Relaxed surfaces of Sc2Ti2N3 (C2/m)

Miller indices refer to the conventional cell with roughly a = 10.6 Å, b = 3.1 Å, c = 5.3 Å, beta = 105.1°. A slab's termination, or an adsorbate's site, needn't be the most stable one. Unless it was free, the lattice is the bulk crystal's, which may come from another functional.

A (31-1) slab (12 N, 8 Sc and 8 Ti atoms), relaxed in RPBE:
28
Lattice="6.2059 0 0 2.5899 6.1418 0 0 0 22.0851" pbc="T T F"
N 0.026 0.005 7.594
Ti 1.203 1.685 7.624
N 2.762 3.037 7.636
N 5.989 3.09 7.579
Sc 4.47 1.481 7.704
Sc 4.307 4.631 7.698
Ti 7.547 4.493 7.865
Ti 5.889 3.11 9.745
Sc 0.135 0.023 9.92
N 4.582 1.494 9.882
Sc 2.862 2.962 9.942
N 7.416 4.539 9.91
N 4.365 4.582 9.895
Ti 5.907 5.979 10.051
Ti 4.261 4.643 12.034
Sc 4.716 1.519 12.143
N 2.997 2.986 12.204
Sc 7.443 4.457 12.165
N 5.803 6.04 12.19
N 2.752 6.083 12.175
Ti 1.689 1.37 12.34
Ti 2.621 6.129 14.22
N 4.816 1.444 14.449
Sc 3.108 3 14.381
Sc 5.861 5.991 14.387
N 1.589 1.39 14.506
Ti 6.375 2.796 14.461
N 7.552 4.476 14.491

A (31-1) slab with H added as an adsorbate (1 H, 12 N, 8 Sc and 8 Ti atoms), relaxed in RPBE with the first 14 atoms held:
29
Lattice="6.2059 0 0 2.5899 6.1418 0 0 0 22.0851" pbc="T T F"
N 0.026 0.005 6.344
N 5.989 3.09 6.329
Ti 1.203 1.685 6.374
N 2.762 3.037 6.386
Sc 4.307 4.631 6.448
Sc 4.47 1.481 6.454
Ti 7.547 4.493 6.615
Ti 5.889 3.11 8.495
N 4.582 1.494 8.632
N 4.365 4.582 8.645
Sc 0.135 0.023 8.67
Sc 2.862 2.962 8.692
N 7.416 4.539 8.66
Ti 5.907 5.979 8.801
Ti 4.268 4.637 10.768
Sc 4.724 1.519 10.891
N 3.001 2.985 10.946
Sc 7.44 4.455 10.907
N 5.806 6.04 10.942
N 2.752 6.079 10.92
Ti 1.693 1.368 11.088
H 4.15 4.773 12.969
Ti 2.629 6.116 12.966
Sc 3.099 2.985 13.117
Sc 5.887 6.016 13.13
N 4.818 1.458 13.213
Ti 6.4 2.762 13.216
N 7.536 4.464 13.248
N 1.598 1.374 13.267

A (31-1) slab with H added as an adsorbate (1 H, 12 N, 8 Sc and 8 Ti atoms), relaxed in RPBE with the first 14 atoms held:
29
Lattice="6.2059 0 0 2.5899 6.1418 0 0 0 22.0851" pbc="T T F"
N 0.026 0.005 6.344
N 5.989 3.09 6.329
Ti 1.203 1.685 6.374
N 2.762 3.037 6.386
Sc 4.307 4.631 6.448
Sc 4.47 1.481 6.454
Ti 7.547 4.493 6.615
Ti 5.889 3.11 8.495
N 4.582 1.494 8.632
N 4.365 4.582 8.645
Sc 0.135 0.023 8.67
Sc 2.862 2.962 8.692
N 7.416 4.539 8.66
Ti 5.907 5.979 8.801
Ti 4.267 4.636 10.75
Sc 4.716 1.514 10.894
Sc 7.447 4.444 10.923
N 2.753 6.09 10.918
N 3.002 2.981 10.964
N 5.804 6.024 10.954
Ti 1.712 1.36 11.108
Ti 0.016 0.002 12.959
N 4.829 1.414 13.179
Sc 3.168 2.99 13.165
N 7.621 4.482 13.242
Sc 5.851 5.916 13.164
N 1.602 1.366 13.259
Ti 6.36 2.822 13.26
H 4.957 4.056 14.055

A (31-1) slab with OH added as an adsorbate (1 H, 12 N, 1 O, 8 Sc and 8 Ti atoms), relaxed in RPBE with the first 14 atoms held:
30
Lattice="6.2059 0 0 2.5899 6.1418 0 0 0 22.0851" pbc="T T F"
N 0.026 0.005 6.344
N 5.989 3.09 6.329
Ti 1.203 1.685 6.374
N 2.762 3.037 6.386
Sc 4.307 4.631 6.448
Sc 4.47 1.481 6.454
Ti 7.547 4.493 6.615
Ti 5.889 3.11 8.495
N 4.582 1.494 8.632
N 4.365 4.582 8.645
Sc 0.135 0.023 8.67
Sc 2.862 2.962 8.692
N 7.416 4.539 8.66
Ti 5.907 5.979 8.801
Ti 4.257 4.644 10.752
Sc 4.722 1.518 10.898
Sc 7.437 4.439 10.926
N 2.748 6.089 10.917
N 2.998 2.982 10.964
N 5.809 6.032 10.952
Ti 1.72 1.361 11.111
Ti 0.022 0.001 12.955
N 4.831 1.398 13.176
Sc 3.181 3.016 13.175
N 7.627 4.48 13.235
Sc 5.837 5.905 13.172
N 1.597 1.388 13.27
Ti 6.366 2.819 13.286
O 4.838 4.153 14.373
H 4.899 4.092 15.343

A (31-1) slab with OH added as an adsorbate (1 H, 12 N, 1 O, 8 Sc and 8 Ti atoms), relaxed in RPBE with the first 14 atoms held:
30
Lattice="6.2059 0 0 2.5899 6.1418 0 0 0 22.0851" pbc="T T F"
N 0.026 0.005 6.344
N 5.989 3.09 6.329
Ti 1.203 1.685 6.374
N 2.762 3.037 6.386
Sc 4.307 4.631 6.448
Sc 4.47 1.481 6.454
Ti 7.547 4.493 6.615
Ti 5.889 3.11 8.495
N 4.582 1.494 8.632
N 4.365 4.582 8.645
Sc 0.135 0.023 8.67
Sc 2.862 2.962 8.692
N 7.416 4.539 8.66
Ti 5.907 5.979 8.801
Ti 4.249 4.645 10.736
Sc 4.733 1.508 10.916
Sc 7.431 4.446 10.921
N 2.755 6.073 10.934
N 2.999 2.979 10.953
N 5.813 6.029 10.952
Ti 1.71 1.366 11.103
Ti 2.664 6.072 13.009
N 1.623 1.413 13.244
N 4.843 1.409 13.225
Ti 6.412 2.75 13.237
Sc 3.153 3.049 13.155
N 7.527 4.449 13.232
Sc 5.842 5.96 13.157
O 4.185 4.734 14.269
H 4.039 4.856 15.225

A (31-1) slab with N added as an adsorbate (13 N, 8 Sc and 8 Ti atoms), relaxed in RPBE with the first 14 atoms held:
29
Lattice="6.2059 0 0 2.5899 6.1418 0 0 0 22.0851" pbc="T T F"
N 0.026 0.005 6.344
N 5.989 3.09 6.329
Ti 1.203 1.685 6.374
N 2.762 3.037 6.386
Sc 4.307 4.631 6.448
Sc 4.47 1.481 6.454
Ti 7.547 4.493 6.615
Ti 5.889 3.11 8.495
N 4.582 1.494 8.632
N 4.365 4.582 8.645
Sc 0.135 0.023 8.67
Sc 2.862 2.962 8.692
N 7.416 4.539 8.66
Ti 5.907 5.979 8.801
Sc 4.713 1.513 10.878
Sc 7.439 4.465 10.886
Ti 4.275 4.629 10.882
N 2.753 6.075 10.944
N 5.8 6.064 10.94
Ti 1.678 1.386 11.047
N 2.964 2.982 10.953
Ti 2.722 6.074 12.964
Ti 6.171 2.91 13.14
Sc 3.009 3.023 13.135
N 4.371 4.561 13.108
Sc 5.857 6.005 13.132
N 1.5 1.429 13.158
N 4.805 1.465 13.191
N 7.507 4.496 13.206

A (31-1) slab with CO added as an adsorbate (1 C, 12 N, 1 O, 8 Sc and 8 Ti atoms), relaxed in r2SCAN with the first 14 atoms held:
30
Lattice="6.1357 0 0 2.5619 6.0802 0 0 0 21.9984" pbc="T T F"
N 5.913 3.06 6.332
N 0.016 0.004 6.35
Sc 4.405 1.465 6.438
Ti 1.188 1.667 6.361
N 2.725 3.012 6.389
Sc 4.261 4.591 6.433
Ti 7.454 4.457 6.602
Ti 5.82 3.074 8.47
Sc 0.141 0.031 8.642
N 4.525 1.478 8.599
N 4.312 4.532 8.612
N 7.33 4.496 8.625
Sc 2.817 2.923 8.66
Ti 5.833 5.923 8.766
Sc 4.656 1.501 10.822
Sc 7.333 4.41 10.832
N 2.9 2.932 10.898
Ti 4.243 4.548 10.882
N 2.714 6.011 10.886
N 5.742 6.011 10.882
Ti 1.677 1.363 10.978
Ti 2.644 6.029 12.849
C 4.294 4.525 12.929
N 1.443 1.444 13.043
N 4.718 1.427 13.082
N 7.434 4.458 13.103
Sc 5.841 5.951 13.133
Sc 2.934 2.944 13.151
Ti 6.043 2.912 13.166
O 4.739 4.095 14.202

A (201) slab (12 N, 8 Sc and 8 Ti atoms), relaxed in r2SCAN:
28
Lattice="3.1278 0 0 1.5639 8.3724 0 0 0 26.8486" pbc="T T F"
Ti 3.128 0.128 7.57
N 3.128 7.307 7.754
Sc 1.564 5.767 8.415
N 3.128 4.248 8.671
Sc 1.564 2.701 8.877
N 3.128 1.046 9.321
Ti 3.128 8.104 9.798
Ti 3.128 4.483 10.683
N 1.564 3.173 11.034
Sc 3.128 1.621 11.495
N 1.564 0.02 11.807
Sc 1.564 6.78 12.117
N 3.128 5.221 12.621
Ti 1.564 3.913 13.011
Ti 1.564 0.313 13.838
N 1.564 7.378 14.227
Sc 3.128 5.819 14.732
N 1.564 4.206 15.042
Sc 3.128 2.606 15.354
N 1.564 1.054 15.815
Ti 1.564 8.116 16.166
Ti 1.564 4.495 17.05
N 3.128 3.181 17.528
Sc 1.564 1.525 17.971
N 1.564 8.351 18.178
Sc 3.128 6.832 18.434
N 1.564 5.292 19.094
Ti 3.128 4.099 19.278

A (001) slab (9 N, 6 Sc and 6 Ti atoms), relaxed in r2SCAN:
21
Lattice="3.1278 0 0 1.5639 5.2658 0 0 0 28.6634" pbc="T T F"
Ti 3.128 2.384 7.566
N 1.564 3.58 7.902
Sc 3.128 5.131 8.503
N 3.128 1.352 9.198
Sc 1.564 2.795 10.035
N 3.128 4.336 10.533
Ti 3.128 0.33 11.027
Ti 3.128 3.767 12.547
N 1.564 5.045 13.022
Sc 1.564 1.305 13.599
N 3.128 2.755 14.332
Sc 1.564 4.204 15.064
N 1.564 0.464 15.641
Ti 3.128 1.742 16.116
Ti 3.128 5.179 17.636
N 3.128 1.173 18.13
Sc 1.564 2.714 18.628
N 3.128 4.157 19.465
Sc 3.128 0.378 20.16
N 1.564 1.93 20.761
Ti 3.128 3.126 21.098

A (203) slab (21 N, 14 Sc and 14 Ti atoms), relaxed in r2SCAN:
49
Lattice="3.1278 0 0 1.5639 17.9146 0 0 0 24.8961" pbc="T T F"
N 3.128 12.455 7.533
Ti 1.564 11.216 7.582
Sc 1.564 14.153 7.777
N 3.128 15.665 7.988
N 1.564 0.998 8.241
Sc 1.564 17.219 8.296
Ti 3.128 2.216 8.523
Ti 3.128 5.974 9.02
N 1.564 7.239 8.996
Sc 3.128 8.923 9.153
N 1.564 10.594 9.403
Sc 3.128 12.224 9.849
N 1.564 13.858 9.888
Ti 3.128 15.233 10.018
Ti 1.564 0.903 10.43
N 3.128 2.29 10.509
Sc 1.564 3.905 10.671
N 3.128 5.521 10.905
Sc 1.564 7.135 11.276
N 3.128 8.75 11.336
Ti 1.564 10.107 11.458
Ti 1.564 13.847 11.959
N 3.128 15.204 12.079
Sc 1.564 16.819 12.195
N 1.564 0.491 12.448
Sc 3.128 2.078 12.701
N 1.564 3.694 12.817
Ti 3.128 5.051 12.937
Ti 3.128 8.79 13.438
N 1.564 10.148 13.56
Sc 3.128 11.762 13.621
N 1.564 13.377 13.992
Sc 3.128 14.992 14.225
N 1.564 16.608 14.388
Ti 1.564 0.08 14.466
Ti 1.564 3.664 14.878
N 3.128 5.04 15.008
Sc 1.564 6.674 15.047
N 3.128 8.304 15.493
Sc 1.564 9.975 15.743
N 3.128 11.658 15.9
Ti 1.564 12.924 15.876
Ti 1.564 16.682 16.373
Sc 3.128 1.678 16.6
N 3.128 17.9 16.655
N 1.564 3.233 16.908
Sc 3.128 4.745 17.119
Ti 3.128 7.682 17.314
N 1.564 6.443 17.363

A (20-3) slab (18 N, 12 Sc and 12 Ti atoms), relaxed in r2SCAN:
42
Lattice="3.1278 0 0 1.5639 15.2939 0 0 0 26.3605" pbc="T T F"
Ti 1.564 6.465 7.522
Sc 3.128 3.917 7.774
N 3.128 7.513 8.232
N 1.564 4.973 8.809
Sc 1.564 8.767 9.328
Ti 3.128 11.466 9.32
N 3.128 2.552 9.387
Sc 3.128 6.121 10.007
N 1.564 12.474 10.032
Ti 1.564 3.44 10.19
N 3.128 9.946 10.5
Ti 3.128 1.223 10.914
N 1.564 7.355 11.002
Sc 3.128 13.748 11.137
N 1.564 2.197 11.829
Sc 1.564 11.007 11.784
Ti 3.128 8.365 11.883
N 1.564 14.883 12.265
Ti 1.564 6.118 12.71
N 3.128 12.297 12.767
Sc 3.128 3.461 12.962
Sc 1.564 0.706 13.398
N 3.128 7.163 13.594
Ti 1.564 13.342 13.651
N 1.564 4.577 14.095
N 3.128 1.969 14.532
Ti 3.128 11.096 14.477
Sc 1.564 8.453 14.577
Sc 3.128 5.713 15.224
Ti 1.564 2.944 15.447
N 1.564 12.106 15.358
N 3.128 9.515 15.86
Ti 3.128 0.727 16.17
N 1.564 6.986 16.328
Sc 3.128 13.34 16.353
N 1.564 1.614 16.974
Ti 3.128 7.994 17.04
Sc 1.564 10.694 17.032
N 1.564 14.487 17.552
N 3.128 11.947 18.128
Sc 1.564 0.25 18.586
Ti 1.564 12.995 18.838

A (51-2) slab (21 N, 14 Sc and 14 Ti atoms), relaxed in r2SCAN:
49
Lattice="6.5979 0 0 -1.641 8.0189 0 0 0 25.62" pbc="T T F"
Sc 4.858 7.267 7.552
N 0.243 6.57 7.753
N 4.206 5.335 8.046
Ti 2.146 5.953 8.129
Ti -0.421 4.81 8.214
N 1.455 4.092 8.485
Sc 3.488 3.363 8.701
Sc 0.689 2.102 9.131
N 2.71 1.356 9.292
N 0.003 0.011 9.55
Ti 4.588 0.565 9.594
Ti 0.346 7.51 9.575
N 2.205 6.674 10.012
Sc 4.267 5.94 10.26
Sc 1.398 4.66 10.683
N 3.468 3.929 10.832
N 0.744 2.58 11.233
Ti 5.353 3.139 11.227
Ti 2.735 2.03 11.259
N 4.608 1.251 11.604
Sc 0.057 0.516 11.811
Sc 2.16 7.254 12.193
N 4.218 6.521 12.419
Ti 3.469 4.612 12.79
N 1.483 5.184 12.81
Ti -0.503 5.756 12.83
N 5.345 3.846 13.201
Sc 0.805 3.113 13.427
Sc 4.55 1.832 13.809
N -0.002 1.098 14.016
Ti 1.871 0.318 14.361
Ti 4.211 7.228 14.393
N 2.221 7.787 14.387
N -0.503 6.438 14.788
Sc 1.567 5.707 14.937
Sc 5.296 4.427 15.36
N 0.76 3.693 15.608
Ti 0.019 1.783 16.026
Ti 2.619 2.857 16.045
N 4.603 2.337 16.07
N 1.897 0.992 16.328
Sc 3.917 0.246 16.489
Sc -0.523 7.004 16.918
N 1.51 6.275 17.135
Ti 3.386 5.557 17.406
Ti 0.819 4.414 17.491
N 5.358 5.032 17.574
N 2.722 3.797 17.867
Sc 4.705 3.1 18.068

A (10-1) slab (15 N, 10 Sc and 10 Ti atoms), relaxed in r2SCAN:
35
Lattice="3.1278 0 0 0 10.477 0 0 0 27.8243" pbc="T T F"
Sc 0 3.765 7.609
Ti 1.564 6.323 7.809
N 0 7.229 8.678
N 1.564 4.626 8.811
N 0 2.138 8.956
Ti 1.564 2.872 9.898
Sc 1.564 8.289 9.993
Ti 0 0.56 10.243
Sc 0 5.548 10.198
N 1.564 1.368 11.305
N 0 9.223 11.307
N 1.564 6.606 11.386
Ti 0 7.475 12.421
Sc 0 2.422 12.616
Sc 1.564 10.124 12.644
Ti 1.564 5.109 12.844
N 0 0.669 13.932
N 1.564 3.326 13.912
N 0 5.983 13.892
Ti 1.564 1.543 14.98
Sc 0 4.23 15.209
Sc 1.564 7.005 15.181
Ti 0 9.654 15.403
N 1.564 0.046 16.438
N 1.564 5.283 16.519
N 0 7.906 16.518
Sc 0 1.104 17.627
Ti 0 6.092 17.581
Sc 1.564 8.84 17.832
Ti 1.564 3.78 17.927
N 0 4.514 18.869
N 1.564 2.026 19.013
N 0 9.9 19.146
Ti 1.564 0.329 20.015
Sc 0 2.887 20.216

A (20-1) slab (12 N, 8 Sc and 8 Ti atoms), relaxed in r2SCAN:
28
Lattice="3.1278 0 0 1.5639 6.4099 0 0 0 30.6414" pbc="T T F"
Sc 3.128 6.131 7.636
N 3.128 4.104 8.215
Ti 3.128 2.14 8.726
N 3.128 0.023 9.043
Ti 1.564 4.4 9.368
N 1.564 2.462 10.057
Sc 1.564 0.375 10.644
Sc 3.128 2.89 11.677
N 3.128 0.776 12.209
Ti 1.564 5.243 12.941
N 1.564 3.203 13.231
Ti 1.564 1.158 13.515
N 3.128 5.633 14.252
Sc 3.128 3.507 14.814
Sc 1.564 6.076 15.828
N 1.564 3.951 16.389
Ti 1.564 2.015 17.126
N 3.128 6.38 17.41
Ti 3.128 4.34 17.7
N 3.128 2.398 18.433
Sc 3.128 0.283 18.964
Sc 1.564 2.799 19.998
N 1.564 0.711 20.585
Ti 3.128 5.183 21.273
N 3.128 3.15 21.599
Ti 3.128 1.034 21.915
N 1.564 5.479 22.427
Sc 1.564 3.452 23.005

A (40-3) slab (21 N, 14 Sc and 14 Ti atoms), relaxed in r2SCAN:
49
Lattice="3.1278 0 0 1.5639 16.5523 0 0 0 27.5553" pbc="T T F"
Sc 1.564 9.717 7.613
Ti 3.128 12.214 8.206
N 1.564 7.898 8.69
N 3.128 10.382 8.931
N 1.564 12.971 9.203
Sc 3.128 3.507 9.255
Ti 1.564 6.129 9.669
Ti 3.128 8.474 9.737
N 3.128 1.707 10.34
Sc 1.564 11.075 10.442
N 1.564 4.164 10.54
Sc 3.128 13.814 10.669
N 3.128 6.784 10.889
Ti 1.564 2.29 11.385
Ti 1.564 16.502 11.36
N 3.128 11.932 11.784
Sc 3.128 4.92 11.982
N 1.564 14.535 12.105
Sc 1.564 7.608 12.348
N 1.564 0.575 12.535
Ti 1.564 12.629 12.944
Ti 3.128 10.217 12.988
N 1.564 5.685 13.398
Sc 3.128 15.212 13.536
N 3.128 8.299 13.778
Sc 3.128 1.386 14.019
N 1.564 10.912 14.157
Ti 1.564 3.969 14.611
Ti 3.128 6.38 14.567
N 1.564 16.022 15.02
Sc 1.564 8.99 15.208
N 1.564 2.063 15.45
Sc 3.128 11.677 15.573
N 3.128 4.665 15.771
Ti 1.564 0.095 16.196
Ti 1.564 14.307 16.17
N 3.128 9.813 16.666
Sc 3.128 2.783 16.886
N 1.564 12.433 17.015
Sc 1.564 5.522 17.114
N 3.128 14.89 17.215
Ti 3.128 8.123 17.819
Ti 1.564 10.468 17.886
Sc 3.128 13.09 18.301
N 1.564 3.626 18.352
N 3.128 6.215 18.624
N 1.564 8.699 18.866
Ti 3.128 4.383 19.349
Sc 1.564 6.88 19.943

A (31-3) slab (21 N, 14 Sc and 14 Ti atoms), relaxed in r2SCAN:
49
Lattice="7.0527 0 0 0.2179 7.9405 0 0 0 25.7605" pbc="T T F"
Ti 6.282 1.535 7.591
N 4.44 1.096 7.735
Sc 2.264 0.683 7.983
N 0.222 7.904 8.352
Ti 1.22 3.345 8.928
Sc 5.126 7.31 8.908
N 6.412 2.814 9.078
N 2.975 6.886 9.152
Ti 1.098 6.375 9.335
Sc 4.261 2.383 9.478
N 2.092 1.821 9.834
Sc 7.047 1.084 10.387
N 1.405 4.726 10.515
Ti 3.389 5.29 10.475
N 4.842 0.667 10.67
Ti 2.831 0.14 10.873
Sc 6.284 4.203 10.942
N 4.169 3.605 11.349
Sc 2.044 2.97 11.773
Ti 5.466 7.023 11.953
N 6.912 2.468 12.14
N 3.474 6.489 12.129
Ti 4.918 1.909 12.326
Sc 1.299 6.018 12.469
N 6.242 5.373 12.88
Sc 4.133 4.728 13.291
Ti 0.296 0.897 13.434
N 5.354 0.337 13.621
N 1.958 4.257 13.631
Ti 7.019 3.723 13.808
Sc 3.387 7.776 13.988
N 1.262 7.141 14.412
Sc 6.201 6.543 14.819
Ti 2.383 2.665 14.887
N 0.372 2.139 15.09
N 4.027 6.02 15.245
Ti 2.043 5.456 15.285
Sc 5.22 1.721 15.373
N 3.122 0.985 15.926
Sc 0.953 0.423 16.282
Ti 4.333 4.371 16.426
N 2.457 3.86 16.608
N 6.073 7.932 16.682
Ti 4.212 7.401 16.832
Sc 0.306 3.436 16.853
N 5.209 2.842 17.409
Sc 2.95 2.123 17.778
N 0.774 1.71 18.026
Ti 5.985 1.27 18.169
